Relaxed point defects in SrKSiTe3 (Cmce)

Each is one defect in a periodic cell, named by the atoms that it adds and removes. Nearby atoms may have rearranged, and its site needn't be the most stable one. Unless it was free, the lattice is the bulk crystal's, which may come from another functional.

One interstitial Si atom (K8Si9Sr8Te24, charge -1, atomic moments summing to 0.4 μB), relaxed in r2SCAN:
49
Lattice="-12.8298 0 0 -6.4149 -7.7574 9.1657 -6.4149 7.7574 9.1657" pbc="T T T"
Te -6.586 -0.936 1.682
Sr -3.373 -0.495 2.193
Sr -9.814 -0.214 2.314
Te -13.031 -1.001 2.956
K -13.477 2.745 3.478
Si -6.504 -1.07 4.202
Te -4.339 2.213 4.193
Te -8.558 2.298 4.344
Te -8.64 -2.164 4.98
Te -4.388 -2.225 4.96
Si -6.458 1.106 5.029
K -6.42 4.714 5.98
K -12.908 -3.131 6.075
Te -12.785 0.824 6.256
Sr -16.042 0.436 6.822
Sr -9.592 0.428 6.949
Te -6.38 0.956 7.559
K -12.659 4.793 7.72
K -6.543 -3.088 7.813
Te -8.599 5.521 8.709
Te -14.978 -2.029 8.817
Si -12.84 1.181 8.767
Si -6.526 -6.503 8.898
Te -10.781 -2.156 8.9
Te -17.256 5.537 8.875
Te -15.719 -5.714 9.185
Te -14.955 2.384 9.408
Te -8.847 -5.62 9.475
Te -10.725 2.324 9.536
Si -12.872 -0.954 9.65
Si -19.371 6.759 9.561
Si -17.932 -5.16 10.185
K -12.791 -4.664 10.591
K -19.372 3.141 10.59
Te -19.334 -0.766 10.693
Sr -16.123 -0.262 11.368
Sr -9.674 -0.316 11.472
Te -12.91 -0.722 12.183
K -12.956 3.107 12.385
Si -19.245 -1.105 13.197
Te -17.16 2.269 13.347
Te -21.375 2.199 13.441
Te -17.132 -2.262 13.903
Te -21.349 -2.282 13.993
Si -19.23 1.029 14.111
Te -12.757 1.074 15.498
Sr -22.441 0.139 15.92
Sr -15.943 0.353 15.906
Te -19.121 0.703 16.601

One interstitial Te atom (K8Si8Sr8Te25, charge +2), loosely relaxed in r2SCAN:
49
Lattice="-12.8298 0 0 -6.4149 -7.7574 9.1657 -6.4149 7.7574 9.1657" pbc="T T T"
Te -6.599 -0.976 1.604
Sr -3.441 -0.436 2.18
Sr -9.737 -0.533 2.469
Te -13.218 -1.577 2.846
Te -4.307 2.177 4.129
Si -6.469 -1.127 4.161
Te -8.555 2.176 4.295
Te -4.358 -2.235 4.946
Te -8.517 -2.36 4.986
Si -6.407 1.05 4.958
K -6.235 4.752 5.726
Te -12.647 0.838 6.107
K -12.607 -3.025 6.231
Sr -15.917 0.334 6.722
Sr -9.464 0.222 6.898
Te -6.285 0.729 7.466
K -12.762 4.786 7.739
K -6.311 -3.095 7.849
Te -8.525 5.62 8.423
Si -12.816 1.07 8.634
Te -17.095 5.56 8.801
Si -6.444 -6.642 8.919
Te -14.873 -2.183 8.868
Te -10.638 -2.237 9.036
Te -10.58 2.21 9.306
Te -14.894 2.276 9.332
Si -19.265 6.614 9.461
Si -12.759 -1.033 9.645
Te -8.562 -5.542 9.655
Te -17.2 -5.597 9.878
K -18.436 2.705 10.123
K -12.949 -4.739 10.581
Te -19.243 -0.835 10.827
Te -8.631 4.005 11.012
Sr -16 -0.355 11.44
Sr -9.585 -0.268 11.525
Te -12.806 -0.612 12.149
K -12.825 3.108 12.222
K -19.388 -4.442 12.482
Te -17.104 2.4 13.299
Si -19.246 -0.93 13.355
Te -21.423 2.476 13.608
Si -19.191 1.268 14.1
Te -21.37 -1.994 14.219
Te -17.118 -2.018 14.154
Te -12.763 0.977 15.545
Sr -16.035 0.711 15.966
Sr -22.446 0.479 16.312
Te -19.24 1.158 16.634

One interstitial Te atom (K8Si8Sr8Te25, charge +4), loosely relaxed in r2SCAN:
49
Lattice="-12.8298 0 0 -6.4149 -7.7574 9.1657 -6.4149 7.7574 9.1657" pbc="T T T"
Te -6.309 -0.768 1.618
Sr -9.558 -0.512 2.229
Sr -3.136 -0.264 2.338
Te -12.779 -0.818 2.95
Si -6.319 -1.031 4.142
Te -8.577 2.232 4.224
Te -4.348 2.318 4.33
Te -8.386 -2.3 4.851
Te -4.14 -2.022 4.986
Si -6.472 1.12 5.019
K -12.971 -2.84 5.952
K -6.608 4.721 6.064
Te -12.695 1.071 6.321
Sr -9.504 0.246 6.722
Sr -15.975 0.622 6.97
Te -6.399 0.947 7.543
K -6.264 -3.066 7.637
K -12.683 4.971 7.843
Te -10.753 -2.233 8.645
Si -6.31 -6.63 8.734
Si -12.721 1.171 8.814
Te -17.198 5.496 8.773
Te -8.621 5.728 8.805
Te -14.955 -1.989 8.998
Te -17.022 -5.505 9.466
Te -8.413 -5.447 9.514
Te -10.382 2.134 9.542
Si -12.73 -1.012 9.595
Te -14.666 2.491 9.646
Si -19.256 6.721 9.588
K -13.391 -4.847 10.378
K -19.317 3.213 10.438
Te -19.435 -0.791 10.8
Te -9.501 0.157 11.391
Sr -9.662 -3.213 11.476
Sr -15.921 -0.033 11.53
Te -12.47 -0.827 12.115
K -12.531 3.216 12.447
K -18.625 -4.846 12.515
Si -19.238 -1.01 13.323
Te -21.564 2.148 13.269
Te -17.292 2.498 13.327
Te -17.042 -1.995 13.989
Si -19.258 1.181 14.093
Te -21.231 -2.217 14.243
Te -12.875 0.994 15.37
Sr -22.571 0.302 16.067
Sr -16.101 0.629 16.058
Te -19.386 1.092 16.584

One interstitial Te atom (K8Si8Sr8Te25, charge -2), loosely relaxed in r2SCAN:
49
Lattice="-12.8298 0 0 -6.4149 -7.7574 9.1657 -6.4149 7.7574 9.1657" pbc="T T T"
Te -6.431 -0.872 1.629
Sr -3.109 -0.506 2.194
Sr -9.686 -0.333 2.294
Te -12.727 0.002 3.143
Si -6.437 -1.095 4.141
Te -4.298 2.218 4.256
Te -8.512 2.268 4.276
Te -8.56 -2.235 4.914
Te -4.335 -2.211 4.951
Si -6.414 1.067 4.963
K -12.931 -2.743 5.48
K -6.429 4.788 5.991
Te -12.824 1.144 6.368
Sr -15.987 0.393 6.85
Sr -9.665 0.417 6.883
Te -6.425 0.676 7.464
K -6.386 -3.209 7.701
K -12.445 4.756 7.883
Te -8.817 5.911 8.225
Te -10.743 -2.243 8.739
Te -14.936 -2.241 8.752
Si -6.495 -6.898 8.872
Si -12.789 1.118 8.883
Te -17.246 5.528 8.935
Te -17.158 -5.589 9.447
Te -8.526 -5.456 9.495
Si -12.834 -1.104 9.56
Te -14.921 2.218 9.674
Te -10.648 2.177 9.702
Si -19.532 6.396 9.827
K -18.401 2.531 10.091
K -12.787 -4.766 10.51
Te -19.256 -0.944 10.792
Te -20.533 4.517 11.379
Sr -16.013 -0.453 11.483
Sr -9.619 -0.487 11.498
Te -12.831 -1.036 12.097
K -19.147 -4.418 12.175
K -12.741 3 12.48
Si -19.263 -1.079 13.348
Te -17.29 2.279 13.309
Te -21.588 2.042 13.557
Te -21.311 -2.327 14.14
Te -17.117 -2.14 14.087
Si -19.357 1.092 14.179
Te -12.802 0.87 15.426
Sr -16.053 0.775 15.925
Sr -22.493 0.241 16.157
Te -19.265 0.868 16.698

One interstitial Te atom (K8Si8Sr8Te25, charge -4), loosely relaxed in r2SCAN:
49
Lattice="-12.8298 0 0 -6.4149 -7.7574 9.1657 -6.4149 7.7574 9.1657" pbc="T T T"
Te -6.519 -0.794 1.565
Sr -3.225 -0.54 2.259
Sr -9.719 -0.325 2.388
Te -12.856 0.091 3.05
Si -6.501 -1.606 4.132
Te -4.398 2.129 4.239
Te -8.453 2.174 4.325
Si -6.421 0.672 4.867
Te -9.229 -2.123 5.032
Te -3.806 -2.099 5.075
K -12.899 -2.616 5.395
K -6.457 4.67 6
Te -12.779 1.193 6.407
Sr -15.939 0.43 6.824
Sr -9.64 0.41 6.933
K -6.374 -3.147 7.401
Te -6.389 0.52 7.443
K -12.39 4.829 7.94
Te -8.837 6.037 8.208
Te -14.898 -2.2 8.849
Si -6.477 -6.826 8.852
Te -10.752 -2.246 8.919
Si -12.756 1.139 8.922
Te -17.265 5.582 8.914
Te -17.138 -5.525 9.435
Te -8.503 -5.361 9.417
Si -12.823 -1.066 9.678
Te -10.606 2.194 9.74
Te -14.873 2.263 9.722
Si -19.548 6.482 9.83
K -18.383 2.506 9.969
K -12.862 -4.81 10.54
Te -19.287 -0.972 10.792
Te -20.48 4.51 11.286
Sr -16.029 -0.448 11.469
Sr -9.632 -0.501 11.56
K -19.169 -4.373 12.11
Te -12.852 -0.897 12.217
K -12.581 3.031 12.539
Te -17.316 2.197 13.183
Si -19.271 -1.129 13.343
Te -21.575 2.006 13.542
Te -17.113 -2.196 14.052
Si -19.352 1.047 14.136
Te -21.315 -2.369 14.186
Te -12.75 0.921 15.413
Sr -16.016 0.901 15.87
Sr -22.448 0.265 16.2
Te -19.216 0.876 16.657

One interstitial Te atom (K8Si8Sr8Te25, charge +3, atomic moments summing to 0.6 μB), loosely relaxed in r2SCAN:
49
Lattice="-12.8298 0 0 -6.4149 -7.7574 9.1657 -6.4149 7.7574 9.1657" pbc="T T T"
Te -6.613 -0.908 1.53
Sr -3.463 -0.196 2.079
Sr -9.755 -0.513 2.501
Te -13.309 -1.475 2.93
Si -6.488 -1.101 4.06
Te -4.303 2.262 4.147
Te -8.516 2.188 4.37
Te -4.335 -2.215 4.776
Si -6.361 1.045 4.943
Te -8.485 -2.355 4.954
K -6.212 4.811 5.763
Te -12.563 0.915 6.12
K -12.6 -3.059 6.222
Sr -15.807 0.434 6.677
Sr -9.424 0.214 6.959
Te -6.183 0.546 7.426
K -12.706 4.749 7.722
K -6.242 -3.159 7.793
Te -8.559 5.61 8.519
Si -12.801 1.102 8.646
Te -14.895 -2.136 8.775
Si -6.422 -6.653 8.917
Te -17.142 5.5 8.928
Te -10.649 -2.228 9.017
Te -14.888 2.304 9.331
Te -10.564 2.216 9.411
Te -8.526 -5.447 9.543
Si -19.286 6.623 9.545
Si -12.775 -1.024 9.609
Te -17.171 -5.61 9.864
K -18.641 2.635 10.114
K -13.013 -4.642 10.591
Te -19.288 -0.892 10.836
Te -8.767 4.125 11.136
Sr -16.047 -0.374 11.387
Sr -9.625 -0.334 11.588
Te -12.864 -0.677 12.121
K -12.936 3.003 12.282
K -19.356 -4.446 12.453
Te -17.137 2.403 13.242
Si -19.241 -0.971 13.366
Te -21.439 2.391 13.662
Te -17.086 -2.031 14.137
Si -19.18 1.232 14.104
Te -21.349 -2.052 14.257
Te -12.703 0.86 15.554
Sr -15.998 0.719 15.887
Sr -22.388 0.383 16.383
Te -19.184 1.138 16.644

One interstitial Te atom (K8Si8Sr8Te25, charge +1, atomic moments summing to 0.6 μB), loosely relaxed in r2SCAN:
49
Lattice="-12.8298 0 0 -6.4149 -7.7574 9.1657 -6.4149 7.7574 9.1657" pbc="T T T"
Te -6.478 -0.94 1.622
Sr -3.273 -0.54 2.274
Sr -9.637 -0.331 2.373
Te -12.88 -1.05 2.905
Si -6.471 -1.109 4.168
Te -4.259 2.134 4.206
Te -8.5 2.276 4.28
Te -8.594 -2.248 4.923
Te -4.41 -2.279 5
Si -6.407 1.063 4.982
K -6.16 4.764 5.788
K -12.661 -3.009 6.1
Te -12.807 0.811 6.129
Sr -16.017 0.267 6.824
Sr -9.595 0.36 6.868
Te -6.394 0.772 7.497
K -6.494 -3.047 7.819
K -12.89 4.762 7.768
Te -8.4 5.589 8.542
Si -12.877 1.042 8.652
Si -6.41 -6.61 8.806
Te -17.013 5.625 8.811
Te -14.891 -2.28 8.875
Te -10.653 -2.2 8.939
Te -14.975 2.193 9.414
Te -10.75 2.257 9.382
Si -19.16 6.707 9.533
Te -8.557 -5.575 9.593
Si -12.802 -1.073 9.615
Te -17.174 -5.452 9.665
K -18.364 2.76 10.143
K -12.798 -4.749 10.573
Te -19.247 -0.836 10.817
Te -8.506 3.97 11.088
Sr -16.013 -0.446 11.474
Sr -9.605 -0.22 11.459
Te -12.809 -0.716 12.131
K -12.892 3.108 12.257
K -19.371 -4.613 12.445
Si -19.269 -0.996 13.341
Te -17.098 2.31 13.357
Te -21.404 2.406 13.636
Te -21.413 -2.06 14.131
Si -19.193 1.183 14.146
Te -17.169 -2.131 14.159
Te -12.803 0.982 15.435
Sr -16.04 0.567 16.002
Sr -22.465 0.478 16.205
Te -19.239 1.032 16.676

One interstitial Te atom (K8Si8Sr8Te25, charge -1, atomic moments summing to 0.6 μB), loosely relaxed in r2SCAN:
49
Lattice="-12.8298 0 0 -6.4149 -7.7574 9.1657 -6.4149 7.7574 9.1657" pbc="T T T"
Te -6.405 -0.867 1.615
Sr -3.147 -0.38 2.223
Sr -9.619 -0.328 2.296
Te -12.694 -0.187 3.141
Si -6.415 -1.096 4.134
Te -4.293 2.231 4.264
Te -8.512 2.264 4.284
Te -8.532 -2.235 4.912
Te -4.306 -2.204 4.939
Si -6.408 1.065 4.965
K -12.972 -2.81 5.579
K -6.355 4.741 5.965
Te -12.826 1.136 6.349
Sr -15.991 0.397 6.864
Sr -9.656 0.408 6.88
Te -6.418 0.692 7.471
K -6.364 -3.162 7.718
K -12.543 4.73 7.873
Te -8.779 5.792 8.243
Te -10.732 -2.243 8.737
Si -6.489 -6.843 8.832
Te -14.944 -2.239 8.764
Si -12.808 1.097 8.863
Te -17.241 5.537 8.957
Te -17.164 -5.589 9.467
Te -8.523 -5.459 9.512
Si -12.828 -1.119 9.562
Te -14.924 2.21 9.665
Te -10.679 2.166 9.675
Si -19.431 6.512 9.867
K -18.406 2.525 10.128
K -12.819 -4.731 10.53
Te -19.221 -0.958 10.807
Te -7.95 4.529 11.014
Sr -15.99 -0.462 11.501
Sr -9.6 -0.479 11.479
Te -12.809 -1.021 12.101
K -19.139 -4.493 12.257
K -12.763 2.982 12.488
Te -17.264 2.3 13.335
Si -19.261 -1.07 13.357
Te -21.531 2.109 13.503
Te -17.112 -2.107 14.144
Te -21.326 -2.283 14.159
Si -19.336 1.106 14.177
Te -12.85 0.79 15.422
Sr -16.102 0.75 15.978
Sr -22.508 0.285 16.127
Te -19.3 0.918 16.703

One interstitial Te atom (K8Si8Sr8Te25, charge -3, atomic moments summing to 0.5 μB), relaxed in r2SCAN:
49
Lattice="-12.8298 0 0 -6.4149 -7.7574 9.1657 -6.4149 7.7574 9.1657" pbc="T T T"
Te -6.506 -0.813 1.552
Sr -3.193 -0.524 2.191
Sr -9.72 -0.341 2.371
Te -12.825 0.042 3.098
Si -6.458 -1.337 4.104
Te -4.356 2.168 4.226
Te -8.494 2.209 4.327
Si -6.419 0.869 4.908
Te -8.832 -2.195 5.012
Te -4.101 -2.16 5.009
K -12.897 -2.701 5.432
K -6.438 4.738 5.993
Te -12.761 1.133 6.382
Sr -15.934 0.398 6.797
Sr -9.622 0.379 6.952
Te -6.373 0.59 7.444
K -6.349 -3.182 7.615
K -12.398 4.783 7.893
Te -8.827 5.975 8.212
Te -14.915 -2.222 8.784
Si -6.484 -6.862 8.862
Te -10.749 -2.258 8.865
Si -12.762 1.119 8.9
Te -17.259 5.552 8.945
Te -17.143 -5.567 9.464
Te -8.515 -5.41 9.455
Si -12.833 -1.089 9.63
Te -14.897 2.246 9.647
Te -10.629 2.182 9.742
Si -19.545 6.441 9.837
K -18.404 2.518 10.026
K -12.876 -4.803 10.52
Te -19.293 -0.961 10.785
Te -20.527 4.513 11.329
Sr -16.036 -0.433 11.441
Sr -9.645 -0.488 11.564
K -19.169 -4.394 12.139
Te -12.87 -0.953 12.167
K -12.729 3.128 12.502
Te -17.298 2.246 13.231
Si -19.265 -1.098 13.339
Te -21.584 2.029 13.572
Te -17.105 -2.162 14.038
Te -21.301 -2.345 14.182
Si -19.35 1.076 14.152
Te -12.749 0.91 15.422
Sr -16.014 0.846 15.883
Sr -22.449 0.249 16.21
Te -19.218 0.868 16.673

K in place of one Sr atom (K9Si8Sr7Te24, charge -1), relaxed in r2SCAN:
48
Lattice="-12.8298 0 0 -6.4149 -7.7574 9.1657 -6.4149 7.7574 9.1657" pbc="T T T"
Te -6.373 -0.952 1.678
K -9.64 -0.396 2.306
Sr -3.221 -0.385 2.268
Te -12.91 -0.953 2.896
Si -6.39 -1.1 4.204
Te -4.277 2.233 4.242
Te -8.481 2.293 4.355
Te -4.236 -2.207 4.954
Si -6.389 1.084 5.03
Te -8.436 -2.291 5.057
K -12.819 -3.019 5.922
K -6.453 4.749 5.932
Te -12.772 0.831 6.202
Sr -15.995 0.388 6.842
Sr -9.553 0.331 6.87
Te -6.343 0.86 7.57
K -6.347 -3.008 7.81
K -12.808 4.739 7.818
Si -6.433 -6.67 8.707
Si -12.807 1.055 8.731
Te -17.222 5.468 8.704
Te -14.937 -2.252 8.811
Te -10.721 -2.276 8.847
Te -8.589 5.555 8.755
Te -17.179 -5.467 9.422
Te -8.549 -5.517 9.472
Te -14.915 2.224 9.483
Te -10.693 2.198 9.502
Si -19.273 6.662 9.535
Si -12.827 -1.107 9.582
K -19.293 3.095 10.539
K -12.898 -4.807 10.571
Te -19.266 -0.881 10.8
Sr -16.051 -0.377 11.431
Sr -9.638 -0.406 11.471
Te -12.85 -0.88 12.108
K -19.207 -4.805 12.335
K -12.803 3.093 12.363
Si -19.255 -1.105 13.326
Te -21.383 2.202 13.427
Te -17.16 2.229 13.389
Te -21.351 -2.275 14.088
Te -17.132 -2.247 14.058
Si -19.261 1.06 14.169
Te -12.859 0.862 15.331
Sr -16.047 0.393 16.023
Sr -22.493 0.338 16.071
Te -19.258 0.837 16.697

K in place of one Si atom (K9Si7Sr8Te24, charge +1), loosely relaxed in r2SCAN:
48
Lattice="-12.8298 0 0 -6.4149 -7.7574 9.1657 -6.4149 7.7574 9.1657" pbc="T T T"
Te -6.395 -1.04 1.681
Sr -9.6 -0.455 2.371
Sr -3.163 -0.381 2.355
Te -12.767 -1.342 2.983
Te -8.528 2.279 4.127
Te -4.371 2.327 4.066
Si -6.4 -1.091 4.221
Si -6.424 1.125 4.913
Te -8.512 -2.229 5.021
Te -4.257 -2.175 4.997
Te -12.899 0.542 5.101
K -6.445 4.592 6.071
K -12.839 -3.189 6.176
Sr -16.105 0.66 6.71
Sr -9.528 0.565 6.768
Te -6.395 0.948 7.434
K -6.35 -2.981 7.788
K -12.722 4.69 7.86
K -12.814 0.684 8.481
Si -6.392 -6.473 8.802
Te -8.528 5.629 8.845
Te -17.228 5.503 8.935
Te -14.944 -2.289 9.003
Te -10.771 -2.343 9.073
Te -10.202 2.248 9.446
Te -15.388 2.332 9.393
Si -19.267 6.828 9.427
Te -8.53 -5.446 9.606
Te -17.075 -5.508 9.661
Si -12.87 -1.892 10.179
K -19.412 2.858 10.436
K -12.915 -5.251 10.466
Te -19.282 -0.851 10.829
Sr -16.127 -0.091 11.422
Sr -9.597 -0.159 11.521
K -12.797 3.201 11.931
K -19.232 -4.32 12.191
Te -12.884 -0.804 12.343
Si -19.244 -1.027 13.373
Te -17.182 2.362 13.5
Te -21.375 2.317 13.602
Te -21.354 -2.19 14.144
Te -17.087 -2.139 14.073
Si -19.252 1.128 14.229
Te -12.769 1.141 15.446
Sr -15.99 0.474 16.032
Sr -22.434 0.372 16.138
Te -19.201 0.744 16.742

K in place of one Si atom (K9Si7Sr8Te24, charge -1), loosely relaxed in r2SCAN:
48
Lattice="-12.8298 0 0 -6.4149 -7.7574 9.1657 -6.4149 7.7574 9.1657" pbc="T T T"
Te -6.501 -1.146 1.68
Sr -3.252 -0.475 2.157
Sr -9.718 -0.459 2.342
Te -12.919 -0.872 2.759
Te -4.326 2.247 3.954
Te -8.518 2.27 4.061
Si -6.431 -1.082 4.22
Si -6.409 1.141 4.861
Te -4.258 -2.105 5.006
Te -8.566 -2.11 5.108
K -12.784 -2.723 5.853
Te -12.759 0.935 5.908
K -6.342 4.554 6.012
Sr -15.906 0.8 6.753
Sr -9.657 0.793 6.868
Te -6.352 1.037 7.369
K -12.767 4.316 7.685
K -6.357 -2.987 7.793
Te -8.523 5.629 8.573
Si -6.403 -6.583 8.666
Te -17.144 5.6 8.725
Te -14.918 -2.33 8.967
Te -10.744 -2.339 9.061
K -12.811 0.814 9.142
Si -19.267 6.734 9.404
Te -8.541 -5.498 9.456
Te -17.121 -5.513 9.561
Te -15.575 2.315 9.63
Te -10.065 2.331 9.721
Si -12.853 -2.049 10.182
K -12.932 -5.377 10.365
K -19.287 3.021 10.464
Te -19.302 -0.84 10.774
Sr -16.165 -0.206 11.453
Sr -9.574 -0.193 11.587
K -12.842 3.229 12.154
K -19.3 -4.73 12.331
Te -12.892 -0.957 12.363
Si -19.256 -1.074 13.307
Te -17.193 2.32 13.535
Te -21.306 2.322 13.659
Te -17.122 -2.215 14.004
Te -21.363 -2.224 14.094
Si -19.233 1.053 14.267
Te -12.746 1.196 15.295
Sr -15.957 0.435 15.941
Sr -22.422 0.388 16.098
Te -19.167 0.488 16.745

K in place of one Si atom (K9Si7Sr8Te24, charge -3), relaxed in r2SCAN:
48
Lattice="-12.8298 0 0 -6.4149 -7.7574 9.1657 -6.4149 7.7574 9.1657" pbc="T T T"
Te -6.558 -1.256 1.615
Sr -3.311 -0.537 2.186
Sr -9.697 -0.367 2.397
Te -12.93 -0.819 2.915
Si -6.457 -1.24 4.147
Te -4.259 2.069 4.113
Te -8.457 2.182 4.229
Te -4.351 -2.393 4.864
Si -6.369 0.95 4.925
Te -8.613 -2.2 5.065
K -12.747 -2.866 5.905
K -6.271 4.686 5.899
Te -12.741 1.144 6.143
Sr -15.796 0.42 6.989
Sr -9.701 0.456 7.055
Te -6.309 0.736 7.408
K -12.854 4.76 7.48
K -6.35 -2.959 7.843
Te -14.916 -2.362 8.696
Te -8.466 5.603 8.666
Si -6.418 -6.602 8.793
Te -10.742 -2.308 8.787
Te -17.116 5.64 8.84
Si -12.858 -0.833 9.368
K -12.676 2.269 9.412
Te -8.575 -5.498 9.479
Te -17.146 -5.457 9.619
Si -19.25 6.74 9.559
Te -15.816 2.143 9.713
Te -9.572 2.152 9.722
K -19.143 2.886 10.479
K -12.829 -4.44 10.599
Te -19.293 -0.991 10.879
Sr -16.023 -0.569 11.316
Sr -9.713 -0.464 11.429
Te -12.889 -0.924 12.165
K -19.389 -4.77 12.419
K -13.524 2.848 12.698
Si -19.254 -1.106 13.386
Te -17.155 2.172 13.514
Te -21.271 2.234 13.628
Te -17.117 -2.281 14.08
Te -21.421 -2.197 14.151
Si -19.216 1.022 14.344
Te -12.742 0.905 15.435
Sr -15.969 0.377 15.997
Sr -22.387 0.468 16.165
Te -19.151 0.664 16.871

K in place of one Si atom (K9Si7Sr8Te24, charge -2, atomic moments summing to 0.5 μB), loosely relaxed in r2SCAN:
48
Lattice="-12.8298 0 0 -6.4149 -7.7574 9.1657 -6.4149 7.7574 9.1657" pbc="T T T"
Te -6.548 -1.183 1.682
Sr -3.286 -0.515 2.116
Sr -9.759 -0.491 2.414
Te -12.967 -0.95 2.748
Te -4.32 2.189 3.979
Si -6.438 -1.118 4.222
Te -8.523 2.227 4.155
Si -6.4 1.097 4.903
Te -4.265 -2.156 4.961
Te -8.549 -2.161 5.134
K -12.768 -2.706 5.925
Te -12.713 0.984 5.888
K -6.303 4.635 5.884
Sr -15.84 0.725 6.824
Sr -9.662 0.704 6.993
Te -6.316 0.982 7.406
K -12.75 4.265 7.688
K -6.281 -2.975 7.834
Te -8.516 5.662 8.487
Si -6.4 -6.566 8.715
Te -17.152 5.608 8.718
Te -14.957 -2.14 8.819
Te -10.729 -2.176 8.959
K -12.793 0.709 9.141
Si -19.275 6.738 9.386
Te -8.548 -5.485 9.473
Te -17.107 -5.543 9.642
Te -15.494 2.39 9.627
Te -10.114 2.403 9.76
Si -12.881 -2.259 10.24
K -12.996 -5.425 10.396
K -19.322 3.044 10.441
Te -19.318 -0.817 10.772
Sr -16.132 -0.198 11.363
Sr -9.632 -0.199 11.539
K -12.86 3.178 12.133
K -19.334 -4.7 12.343
Te -12.912 -0.822 12.312
Si -19.259 -1.053 13.295
Te -17.207 2.331 13.489
Te -21.311 2.322 13.665
Te -17.117 -2.183 13.972
Te -21.368 -2.195 14.095
Si -19.233 1.066 14.26
Te -12.712 1.24 15.35
Sr -15.934 0.488 15.899
Sr -22.403 0.407 16.126
Te -19.138 0.506 16.74

K in place of one Te atom (K9Si8Sr8Te23, charge +1), relaxed in r2SCAN:
48
Lattice="-12.8298 0 0 -6.4149 -7.7574 9.1657 -6.4149 7.7574 9.1657" pbc="T T T"
Te -6.188 -1.042 1.631
Sr -9.41 -0.775 2.125
Sr -3.04 -0.552 2.452
Te -12.59 -0.755 2.886
K -13.607 2.743 3.625
Te -8.53 2.039 3.916
Si -6.358 -1.207 4.162
Te -4.314 2.15 4.339
Te -8.508 -2.373 4.801
Si -6.454 0.983 4.93
Te -4.299 -2.283 5.134
K -13.008 -3.044 5.916
K -6.601 4.647 5.921
Te -13.075 0.69 6.265
Sr -9.824 0.345 6.575
Sr -16.254 0.341 7.121
Te -6.686 0.917 7.448
K -6.883 -3.095 7.735
K -13.007 4.738 7.732
Te -10.729 -2.224 8.642
Te -17.1 5.67 8.575
Si -6.235 -6.406 8.782
Si -12.877 1.051 8.765
Te -8.421 5.532 8.902
Te -14.93 -2.255 8.974
Te -10.722 2.247 9.263
Si -19.17 6.878 9.476
Si -12.77 -1.109 9.626
Te -14.932 2.252 9.616
Te -8.568 -5.62 9.661
K -12.367 -4.86 10.427
K -18.981 3.151 10.499
Te -18.987 -0.913 10.701
K -17.099 -4.142 10.814
Sr -9.436 -0.336 11.128
Sr -15.821 -0.232 11.698
Te -12.588 -0.892 12.133
K -12.549 2.971 12.341
Si -19.192 -1.112 13.231
Te -21.286 2.221 13.162
Te -17.114 2.256 13.574
Te -21.409 -2.144 13.871
Te -17.158 -2.331 14.089
Si -19.251 1.049 14.105
Te -12.994 1.032 15.377
Sr -22.635 0.395 15.659
Sr -16.084 0.354 16.252
Te -19.456 0.8 16.628

K in place of one Te atom (K9Si8Sr8Te23, charge -1), relaxed in r2SCAN:
48
Lattice="-12.8298 0 0 -6.4149 -7.7574 9.1657 -6.4149 7.7574 9.1657" pbc="T T T"
Te -6.282 -0.872 1.639
Sr -9.579 -0.808 2.205
Sr -3.104 -0.41 2.324
Te -12.794 -1.203 2.771
Te -9.64 1.942 3.733
K -13.19 2.47 3.767
Si -6.277 -0.901 4.219
Te -3.865 2.105 4.313
Te -8.342 -2.311 4.831
Si -6.348 1.391 4.838
Te -4.227 -2.255 4.973
K -6.699 4.51 5.871
K -13.107 -3.121 6.034
Te -12.95 0.421 6.35
Sr -9.671 0.308 6.53
Sr -16.192 0.333 6.974
Te -6.53 0.926 7.424
K -6.586 -2.996 7.598
K -12.628 4.809 7.779
Te -17.188 5.476 8.549
Te -8.582 5.661 8.671
Si -18.835 -6.524 8.771
Si -12.8 0.911 8.8
Te -10.737 -2.422 8.867
Te -14.971 -2.25 9.054
Te -10.64 2.088 9.339
Si -19.234 6.765 9.392
Te -14.808 2.278 9.501
Te -8.196 -5.446 9.655
Si -12.762 -1.217 9.74
K -19.311 3.1 10.407
K -17.431 -3.949 10.632
Te -19.028 -0.719 10.724
K -12.906 -4.853 10.952
Sr -9.475 -0.486 11.306
Sr -15.853 -0.083 11.628
Te -12.673 -0.913 12.245
K -12.512 3.105 12.309
Si -19.101 -0.984 13.268
Te -21.394 2.186 13.28
Te -17.168 2.461 13.48
Te -21.164 -2.246 13.969
Te -16.98 -2.011 14.108
Si -19.24 1.166 14.127
Te -12.817 1.041 15.364
Sr -22.524 0.258 15.802
Sr -15.964 0.669 16.179
Te -19.347 0.956 16.655

K in place of one Te atom (K9Si8Sr8Te23, charge +2, atomic moments summing to 0.4 μB), relaxed in r2SCAN:
48
Lattice="-12.8298 0 0 -6.4149 -7.7574 9.1657 -6.4149 7.7574 9.1657" pbc="T T T"
Te -6.163 -1.07 1.633
Sr -9.365 -0.837 2.149
Sr -3.051 -0.583 2.5
Te -12.57 -0.714 2.875
K -13.61 2.712 3.66
Te -8.532 1.995 3.908
Si -6.342 -1.229 4.171
Te -4.307 2.134 4.318
Te -8.49 -2.398 4.816
Si -6.443 0.963 4.924
Te -4.288 -2.308 5.152
K -6.602 4.567 5.901
K -13.005 -3.061 5.966
Te -13.062 0.65 6.27
Sr -9.816 0.325 6.585
Sr -16.245 0.337 7.117
Te -6.677 0.907 7.442
K -12.982 4.723 7.715
K -6.88 -2.977 7.754
Te -17.102 5.706 8.548
Si -6.547 -6.55 8.716
Te -10.73 -2.227 8.685
Si -12.87 1.056 8.763
Te -8.428 5.525 8.902
Te -14.924 -2.236 9.011
Te -10.709 2.254 9.238
Si -19.164 6.788 9.518
Te -14.928 2.277 9.585
Te -8.635 -5.555 9.661
Si -12.762 -1.09 9.661
K -12.457 -4.849 10.445
K -18.963 3.067 10.47
Te -18.97 -0.899 10.709
K -17.064 -4.067 10.939
Sr -9.428 -0.319 11.12
Sr -15.806 -0.186 11.682
Te -12.578 -0.839 12.173
K -12.532 3.046 12.229
Te -21.27 2.237 13.14
Si -19.175 -1.099 13.236
Te -17.104 2.277 13.574
Te -21.384 -2.167 13.847
Te -17.126 -2.298 14.1
Si -19.244 1.066 14.099
Te -12.965 1.194 15.384
Sr -22.585 0.359 15.564
Sr -16.154 0.342 16.202
Te -19.466 0.8 16.627
